Relaxed crystal structures

YSb3S6 (P21/m), relaxed in r2SCAN+rVV10:
{"group": "P2_1/m", "cell": {"a": 11.207, "b": 3.814, "c": 11.553, "beta": 98.73}, "sites": [["Y", "2e", 0.1843, 0.25, 0.0235], ["Sb", "2e", 0.3368, 0.25, 0.4089], ["Sb", "2e", 0.5785, 0.25, 0.1654], ["Sb", "2e", 0.98, 0.25, 0.7051], ["S", "2e", 0.1181, 0.25, 0.4408], ["S", "2e", 0.2722, 0.25, 0.7925], ["S", "2e", 0.6258, 0.25, 0.4471], ["S", "2e", 0.6236, 0.25, 0.9642], ["S", "2e", 0.793, 0.25, 0.7913], ["S", "2e", 0.9573, 0.25, 0.11]]}

YSb3S6 (P21/m), relaxed in r2SCAN+rVV10:
{"group": "P2_1/m", "cell": {"a": 11.161, "b": 3.824, "c": 11.065, "beta": 91.25}, "sites": [["Y", "2e", 0.6629, 0.75, 0.4952], ["Sb", "2e", 0.5427, 0.25, 0.1831], ["Sb", "2e", 0.0178, 0.25, 0.3143], ["Sb", "2e", 0.1603, 0.75, 0.0382], ["S", "2e", 0.6302, 0.75, 0.0593], ["S", "2e", 0.7186, 0.25, 0.3239], ["S", "2e", 0.4485, 0.75, 0.3725], ["S", "2e", 0.1239, 0.75, 0.4404], ["S", "2e", 0.2119, 0.25, 0.1962], ["S", "2e", 0.9543, 0.75, 0.1262]]}

CoSbS (Pbca), relaxed in r2SCAN+rVV10:
{"group": "Pbca", "cell": {"a": 5.803, "b": 5.93, "c": 11.6}, "sites": [["Co", "8c", 0.014, 0.1658, 0.1154], ["Sb", "8c", 0.1196, 0.0492, 0.32], ["S", "8c", 0.1325, 0.6884, 0.5652]]}
